Relaxed structures: amorphous Si51Al27Ca22 oxide

A learned potential made each cell by melting and quenching, and DFT then relaxed it at 0 K.

A cell of the glass, with its volume free (Al10Ca8O61Si19), relaxed in r2SCAN+rVV10:
98
Lattice="11.0486 0 0 0 11.0486 0 0 0 11.0486" pbc="T T T"
Al 4.657 5.77 0.001
Si 9.538 11.034 0.235
O 2.209 0.071 0.271
Si 6.436 0.074 0.312
Si 9.239 2.912 0.312
O 7.705 3.292 0.495
O 7.966 10.709 0.636
O 1.941 8.267 0.682
O 9.772 1.461 0.885
Ca 5.415 2.95 0.857
O 10.353 3.958 0.855
Si 2.131 6.71 1.111
O 10.323 9.9 1.091
O 6.81 7.489 1.193
O 0.54 6.249 1.286
O 5.552 0.681 1.516
O 4.971 5.138 1.629
Si 10.771 4.997 1.982
Ca 1.327 10.173 2.131
O 2.994 6.635 2.495
O 9.4 5.5 2.685
Si 6.634 7.817 2.767
O 6.428 9.377 2.889
O 0.756 4.316 3.014
Si 4.366 5.841 2.961
Al 5.75 10.959 3.068
Ca 8.84 10.038 3.192
O 5.492 6.922 3.455
O 8.113 7.63 3.46
O 7.234 0.675 3.57
O 4.119 10.662 3.646
O 10.933 9.785 3.92
Si 8.988 6.355 4
O 4.052 4.808 4.125
Si 0.811 3.842 4.564
O 10.326 6.92 4.645
O 1.68 2.595 4.923
O 8.017 5.561 5.027
O 10.309 3.8 5.07
Si 3.614 10.105 5.058
Al 7.295 1.044 5.248
O 3.613 8.467 5.202
O 1.519 5.192 5.374
O 2.109 10.58 5.352
O 5.914 2.103 5.511
Al 0.528 9.788 5.498
O 8.847 1.651 5.677
Al 3.291 4.869 5.661
Al 0.359 6.49 5.876
O 7.16 10.425 5.886
Si 9.621 2.903 6.258
O 4.557 10.642 6.273
O 0.985 8.12 6.429
Si 7.62 5.131 6.532
Si 5.339 3.08 6.627
O 6.11 4.528 6.599
O 3.753 6.236 6.634
Si 4.116 7.781 6.605
Ca 1.709 1.342 6.739
O 3.733 3.475 6.681
O 5.642 8.305 6.818
Si 5.965 9.928 6.821
O 10.985 10.729 6.83
O 8.52 3.846 7.044
O 10.62 5.771 7.213
O 10.803 2.516 7.294
O 7.752 6.236 7.667
O 3.207 8.423 7.87
Si 1.586 8.235 7.982
O 5.614 2.392 8.074
O 9.725 8.553 8.312
O 6.098 10.461 8.313
Al 10.484 10.092 8.352
Si 0.036 5.756 8.739
Al 8.639 7.287 8.711
Al 5.332 0.857 8.845
O 1.261 6.883 8.836
O 1.085 9.438 8.934
Al 0.009 2.786 8.994
O 3.658 0.466 9.203
O 0.76 4.381 9.16
O 1.429 1.779 9.252
Ca 7.22 3.661 9.282
Ca 3.135 4.08 9.263
O 9.489 2.867 9.738
O 9.847 6.268 9.662
O 9.881 10.978 9.722
O 7.549 7.989 9.847
O 5.253 4.518 10.044
Ca 3.378 9.37 10.224
Si 2.621 1.226 10.282
O 6.298 1.237 10.256
O 4.933 7.404 10.483
Ca 10.862 8.152 10.724
O 3.385 2.524 10.845
Si 6.333 8.148 10.827
O 2.867 5.786 11.04
O 5.73 9.689 10.968

A cell of the glass, with its volume free (Al10Ca8O61Si19), relaxed in r2SCAN+rVV10:
98
Lattice="10.7561 0 0 0 10.7561 0 0 0 10.7561" pbc="T T T"
O 1.916 0.172 0.054
O 5.118 0.303 0.111
O 2.226 8.248 0.109
O 5.798 5.87 0.188
Si 4.994 1.953 0.277
O 8.979 1.796 0.624
O 6.368 2.773 0.551
Si 9.856 5.289 0.62
O 7.535 10.497 0.707
O 8.393 4.618 0.794
Si 10.104 8.118 0.796
Si 6.025 9.849 0.754
O 1.717 3.402 0.949
O 3.863 2.036 1.439
Al 2.559 0.818 1.58
O 8.714 8.217 1.593
Si 8.377 0.775 1.71
Ca 6.401 4.657 1.986
O 0.453 8.32 1.956
O 10.502 5.395 2.067
O 5.566 9.336 2.192
Al 2.661 3.336 2.405
O 4.065 4.522 2.428
O 3.251 7.032 2.398
Al 2.17 8.375 2.364
O 2.924 10.037 2.404
O 9.488 10.678 2.515
O 7.379 1.364 2.812
O 1.833 1.765 2.849
Al 9.009 9.049 3.093
Si 4.117 5.961 3.196
O 5.691 6.547 3.327
Al 6.031 8.303 3.518
O 4.9 1.031 3.642
O 1.741 4.449 3.717
Al 0.078 5.1 3.714
Al 3.909 10.398 3.867
Ca 0.582 0.413 4.016
Si 6.292 1.775 3.971
O 6.309 3.385 4.02
O 1.865 8.517 4.132
O 7.572 8.857 4.06
O 10.111 9.136 4.488
O 9.79 4.029 4.591
O 0.042 6.56 4.695
O 4.772 8.986 4.675
O 3.818 5.609 4.786
Si 0.535 8.076 4.877
O 2.775 0.292 5.065
O 3.146 3.038 5.212
Si 2.583 4.578 5.168
O 9.793 1.399 5.3
O 6.721 0.992 5.368
Ca 6.576 5.019 5.616
Si 9.545 2.921 5.722
Ca 8.484 10.291 5.754
Si 2.981 1.622 5.956
Si 4.841 8.634 6.32
O 8.077 3.226 6.364
O 1.79 5.054 6.422
O 5.992 7.473 6.428
O 0.689 8.373 6.489
O 8.335 6.354 6.678
Al 5.804 0.773 6.845
O 3.338 8.268 6.792
O 1.687 1.531 6.958
O 4.236 1.499 6.958
O 10.505 3.311 7.04
Ca 10.582 5.786 7.122
O 5.36 9.891 7.149
Si 7.441 7.486 7.381
O 5.986 3.903 7.517
Si 1.914 8.336 7.537
O 8.098 8.964 7.554
Si 7.282 2.984 7.788
Si 0.458 2.116 7.899
O 6.986 1.357 8.002
O 10.251 0.951 8.353
O 1.545 7.094 8.48
O 1.869 9.624 8.604
O 6.887 6.908 8.803
Ca 3.084 0.942 8.864
O 1.42 2.749 9.098
O 8.153 3.4 9.054
Ca 4.709 4.604 9.182
Ca 8.635 10.562 9.229
O 4.284 7.033 9.27
O 4.341 2.498 9.688
Al 2.644 6.829 9.824
O 2.492 5.095 9.936
Si 5.773 7.127 9.963
O 10.628 4.437 10.211
Si 1.408 9.514 10.203
Si 1.413 3.917 10.263
O 10.53 9.28 10.393
O 6.025 8.648 10.459
Al 8.042 3.112 10.728
O 9.993 6.767 10.677

A cell of the glass, with its volume free (Al10Ca9O62Si19), relaxed in r2SCAN+rVV10:
100
Lattice="11.0031 0 0 0 11.0031 0 0 0 11.0031" pbc="T T T"
O 4.329 1.018 0.013
Ca 6.538 2.367 0.234
Si 3.737 10.504 0.176
Si 9.05 9.255 0.464
Si 1.683 4.306 0.599
O 9.237 7.682 0.637
O 10.595 9.913 0.717
O 2.161 10.38 0.697
O 1.31 2.735 0.97
O 4.671 9.485 0.981
O 5.414 5.911 1.118
O 3.138 4.652 1.183
O 0.486 5.202 1.167
Ca 7.699 6.12 1.259
O 7.906 9.924 1.437
O 7.81 3.899 1.51
Al 6.157 9.38 1.83
Si 4.271 5.382 2.117
O 7.822 1.394 2.198
Si 0.617 2.556 2.43
O 10.069 2.991 2.445
O 6.621 7.831 2.444
Si 8.443 2.843 2.516
O 1.077 7.584 2.482
Ca 1.085 9.781 2.655
O 3.615 6.705 2.782
O 0.668 1.005 3.037
O 6.063 10.597 3.1
O 4.851 4.435 3.238
Al 7.958 10.851 3.248
Ca 10.909 5.777 3.352
O 1.353 3.521 3.51
O 8.65 6.524 3.515
Si 2.357 7.401 3.464
O 4.828 1.926 3.775
Si 7.568 7.757 3.779
O 2.801 8.901 3.929
O 8.182 9.215 4.039
O 9.297 0.615 4.116
O 8.131 3.22 4.122
Si 5.376 0.531 4.275
Si 10.811 0.696 4.483
Al 4.602 3.496 4.681
O 1.778 6.558 4.727
O 0.322 10.174 4.893
O 6.857 0.89 5.002
O 6.606 7.091 4.95
Al 1.559 2.999 5.173
Si 7.356 2.39 5.308
Ca 7.944 5.29 5.32
O 4.449 10.692 5.253
O 0.318 1.818 5.486
Al 3.481 9.304 5.504
O 3.238 2.69 5.656
O 6.145 3.432 5.685
O 4.167 5.286 5.654
Al 5.245 6.676 5.986
Al 2.465 5.659 6.071
O 1.302 4.36 6.17
O 9.816 5.678 6.356
O 4.201 7.983 6.364
Si 0.537 9.572 6.435
O 8.335 2.471 6.598
O 2.13 9.477 6.644
O 10.786 8.177 6.711
Al 3.253 2.427 7.42
O 6.215 6.235 7.436
Si 9.991 6.907 7.409
O 11 10.728 7.418
O 2.265 6.191 7.765
O 8.515 7.429 7.825
O 8.18 0.137 7.872
O 1.677 1.89 7.914
Ca 10.969 4.215 7.889
O 4.667 1.595 7.975
Si 8.524 1.721 8.062
Ca 5.967 3.664 8.082
O 3.586 3.989 8.156
Si 0.431 0.978 8.329
O 10.135 1.986 8.358
Si 7.031 7.29 8.418
O 6.592 8.886 8.396
Ca 3.049 8.285 8.469
O 10.637 6.267 8.735
Si 2.916 5.228 8.916
Si 7.459 10.162 8.972
O 7.668 2.517 9.124
Al 4.817 0.56 9.317
O 3.748 10.143 9.553
O 3.895 6.276 9.673
O 6.429 0.088 9.779
O 0.643 0.43 9.83
O 1.754 4.62 9.949
O 6.801 6.687 9.911
O 1.178 8.743 9.857
O 8.659 9.644 9.939
O 5.623 4.036 10.143
Al 5.391 5.693 10.413
Si 0.881 10.082 10.655
Ca 0.171 6.93 10.784

A cell of the glass, with its volume free (Al10Ca8O61Si19), relaxed in r2SCAN+rVV10:
98
Lattice="10.6416 0 0 0 10.6416 0 0 0 10.6416" pbc="T T T"
O 3.693 6.103 0.051
O 1.378 7.117 0.107
O 6.026 4.883 0.175
O 0.532 2.2 0.44
O 3.516 8.756 0.446
O 0.165 4.73 0.505
O 8.349 5.455 0.534
O 9.626 7.818 0.509
Al 4.825 9.903 0.485
O 7.645 0.887 0.557
Si 9.955 3.335 0.574
Si 2.823 7.349 0.661
O 6.34 8.927 0.703
O 0.247 10.261 0.923
Al 4.244 1.97 1.589
Si 10.13 8.944 1.593
O 4.252 0.258 1.81
O 5.966 2.568 1.925
O 9.021 2.945 1.857
Al 5.965 4.312 1.899
Al 7.64 1.79 2.048
Si 7.206 8.817 2.066
O 8.669 9.53 2.065
Si 8.326 5.792 2.154
O 4.515 5.035 2.274
O 2.85 7.124 2.32
O 7.457 7.214 2.298
O 2.978 2.803 2.458
O 0.487 8.496 2.753
O 7.237 4.837 2.934
Ca 2.486 9.797 2.918
O 9.615 5.81 3.061
Si 3.666 5.985 3.157
O 6.429 9.34 3.376
O 7.868 1.195 3.658
Si 2.453 3.376 3.88
O 2.55 5.088 3.883
Ca 0.692 6.62 4.103
O 0.922 3.246 4.181
O 4.594 6.803 4.205
Ca 9.405 3.037 4.43
Al 7.454 10.335 4.424
O 2.042 0.735 4.466
Ca 6.989 7.019 4.614
O 3.908 9.33 4.742
O 8.511 8.931 4.807
O 3.761 2.939 4.924
Si 4.014 7.871 5.333
O 0.352 9.677 5.462
Si 0.914 0.569 5.586
Ca 3.969 0.669 5.743
O 10.291 1.488 5.865
O 2.593 7.385 5.922
Si 9.689 8.863 5.914
O 10.209 7.348 6.084
O 6.728 10.563 6.055
O 5.623 4.463 6.25
O 7.993 5.87 6.287
O 8.09 3.265 6.436
Si 4.2 3.638 6.376
O 5.328 7.631 6.355
O 2.865 4.501 6.622
O 0.096 4.767 6.739
Si 7.19 4.513 6.839
O 1.861 0.549 7.019
Al 9.607 6.073 7.133
O 8.913 9.394 7.264
O 4.431 2.333 7.371
Si 7.455 10.103 7.421
Si 1.539 4.688 7.561
Al 2.203 7.687 7.644
Ca 9.87 2.57 7.78
Si 5.23 8.01 7.944
O 1.094 8.92 8.136
O 3.735 8.496 8.154
O 6.546 8.946 8.201
O 1.775 6.13 8.274
O 7.2 4.879 8.419
Si 1.322 10.467 8.377
O 7.683 0.628 8.511
O 1.347 3.478 8.595
O 4.324 4.407 8.889
O 9.59 6.419 8.852
O 10.554 0.564 8.977
O 5.581 6.837 9.034
Al 4.689 2.669 9.112
O 6.445 2.638 9.574
O 2.106 0.287 9.774
O 5.381 0.331 9.809
Si 6.838 1.058 9.839
Si 4.914 5.555 9.803
Ca 7.791 7.492 9.798
O 9.017 3.21 9.889
Al 7.526 4.163 9.941
Al 10.47 6.384 10.409
Si 0.657 0.708 10.468
O 3.858 2.482 10.613
Ca 2.256 4.002 10.591

A cell of the glass, with its volume free (Al10Ca8O61Si19), relaxed in r2SCAN+rVV10:
98
Lattice="10.9276 0 0 0 10.9276 0 0 0 10.9276" pbc="T T T"
O 10.621 0.719 0.137
O 10.364 5.396 0.116
O 7.699 10.001 0.348
O 1.215 2.881 0.398
O 7.242 1.596 0.493
Al 0.891 4.638 0.665
O 2.3 5.634 0.712
Si 6.276 3.071 0.773
Si 5.715 6.311 0.761
O 5.899 4.744 0.975
O 7.112 7.116 1.038
Si 2.945 7.06 1.105
O 2.681 0.661 1.225
Ca 0.968 9.944 1.175
Al 4.403 0.583 1.349
O 4.908 2.355 1.587
O 4.469 6.883 1.641
Ca 9.095 0.646 1.866
Al 1.606 1.869 1.86
Ca 9.311 6.162 1.938
O 7.39 3.292 2.1
O 2.13 7.913 2.246
O 0.248 4.576 2.302
O 9.981 9.402 2.419
O 0.399 1.061 2.743
O 4.9 10.749 2.806
O 2.408 3.182 2.912
Al 4.254 2.993 3.117
Si 6.995 4 3.505
Si 1.3 4.355 3.488
O 7.775 5.469 3.547
O 10.875 7.267 3.708
O 5.392 4.14 3.752
O 2.269 5.565 3.83
Al 1.72 7.22 3.822
Si 9.934 8.582 3.774
O 8.129 0.62 3.871
O 8.406 7.958 4.098
Si 4.262 0.141 4.266
O 4.126 1.799 4.391
O 2.812 10.408 4.539
O 7.678 3.177 4.717
O 0.368 3.993 4.735
Ca 0.878 0.45 4.823
Si 7.917 6.515 4.826
Si 8.276 1.706 5.038
O 10.301 9.548 5.056
Ca 7.258 9.884 5.113
O 9.89 1.884 5.371
O 6.423 6.764 5.356
O 2.277 7.691 5.429
O 5.22 10.439 5.413
O 9.016 6.029 5.839
Si 0.037 2.99 5.957
Ca 3.425 3.325 6.164
O 7.498 1.068 6.306
O 1.413 2.235 6.255
Ca 3.652 9.295 6.437
O 3.685 5.729 6.488
Al 5.328 6.327 6.609
Si 2.307 6.63 6.684
Si 10.271 9.36 6.725
O 1.055 5.673 6.874
Al 10.253 6.146 7.07
O 10.653 7.892 7.099
O 8.784 9.82 7.147
O 0.525 10.449 7.139
O 10.193 3.79 7.151
O 5.013 3.075 7.558
O 5.223 7.823 7.591
Al 8.177 0.425 7.77
O 3.077 10.915 7.837
O 6.18 5.62 8.042
O 2.576 7.693 7.963
O 9.501 1.422 8.189
Si 9.38 3.023 8.384
O 7.897 3.53 8.44
Si 1.566 10.886 8.351
Al 6.212 3.85 8.55
O 9.506 6.02 8.646
Ca 4.724 1.245 8.753
Si 6.016 7.119 8.84
O 6.931 0.337 8.988
O 1.307 1.371 9.1
O 7.25 8.006 9.275
Si 1.936 8.099 9.403
O 1.393 9.648 9.448
O 10.304 3.17 9.723
O 0.764 7.071 9.663
Si 10.184 6.583 9.958
O 5.785 3.104 10.103
Si 0.291 1.935 10.243
O 5.216 6.636 10.157
Si 6.81 0.249 10.61
O 2.893 8.063 10.716
O 5.189 0.089 10.805
O 9.498 7.735 10.883
Al 7.856 8.311 10.868

A cell of the glass, with its volume free (Al10Ca8O61Si19), relaxed in r2SCAN+rVV10:
98
Lattice="10.8596 0 0 0 10.8596 0 0 0 10.8596" pbc="T T T"
Ca 10.329 1.854 0.048
O 3.499 3.623 0.03
O 8.573 8.62 0.031
O 10.681 6.946 0.098
O 8.337 4.156 0.159
O 1.993 8.929 0.458
O 6.644 10.032 0.519
Si 3.564 5.216 0.556
O 5.129 1.754 0.799
O 2.023 5.622 0.761
Si 8.162 9.876 1.029
O 8.995 0.348 1.192
Al 5.423 0.128 1.306
O 3.749 10.599 1.616
Al 8.322 4.602 1.834
O 4.518 5.315 1.794
O 8.52 6.521 1.775
Al 10.364 6.592 1.836
Si 2.773 9.342 1.81
Ca 2.817 1.952 2.039
O 0.537 2.473 1.959
O 3.59 7.978 2.143
O 10.285 4.891 2.18
O 6.178 7.579 2.376
O 8.242 9.098 2.506
O 6.845 4.606 2.832
Si 7.76 7.573 2.778
O 10.854 7.897 2.763
O 6.124 0.017 2.911
Si 10.537 3.411 2.92
O 1.677 9.89 2.861
O 8.88 3.103 2.958
Si 4.759 7.659 3.211
Al 5.024 4.705 3.393
O 4.209 3.08 3.481
Ca 8.341 0.517 3.646
Si 0.679 8.953 3.782
O 4.542 6.358 4.128
O 8.095 7.059 4.249
O 4.723 8.936 4.227
Al 7.373 3.694 4.262
O 10.36 10.011 4.328
Si 5.51 10.383 4.338
O 0.245 3.467 4.405
O 6.985 2.065 4.722
O 4.596 0.686 4.931
Al 5.136 2.396 4.874
O 1.523 8.305 4.941
O 5.739 4.197 5.092
O 10.493 6.118 5.125
O 6.828 10.032 5.21
Si 8.922 6.145 5.32
O 8.344 4.622 5.406
Al 0.568 4.699 5.579
Ca 3.007 7.073 5.716
O 2.292 4.872 5.813
Si 10.355 10.333 5.96
O 8.973 0.383 6.193
O 0.764 0.252 6.417
O 10.011 8.884 6.64
O 4.34 2.512 6.677
O 8.304 6.814 6.686
Al 7.409 10.557 6.746
Ca 8.922 2.611 6.947
Al 3.224 3.962 6.982
O 10.662 4.205 7.082
Ca 6.532 5.266 7.098
O 6.497 1.012 7.471
Si 8.855 8.139 7.468
O 4.125 10.676 7.57
Si 4.928 1.267 7.669
O 4.162 5.313 7.697
O 7.67 9.175 7.806
O 3.904 7.858 7.906
Ca 1.791 0.988 8.085
O 2.044 3.266 8.074
O 7.788 3.837 8.328
Si 0.448 3.538 8.405
O 10.582 2.1 8.59
Si 3.822 9.404 8.599
Si 3.529 6.435 8.716
O 1.931 6.362 8.846
O 9.557 7.451 8.75
O 2.216 9.654 8.835
O 4.445 1.828 9.122
O 6.997 6.042 9.434
Si 7.369 4.498 9.745
O 0.243 4.325 9.791
O 4.692 9.337 9.888
O 10.748 9.486 9.928
O 5.944 3.774 10.116
Si 9.905 8.143 10.132
Al 1.015 5.794 10.225
O 4.177 6.237 10.206
Si 1.411 9.958 10.237
Si 4.812 2.728 10.438
O 1.441 0.665 10.509
Ca 6.154 7.805 10.526
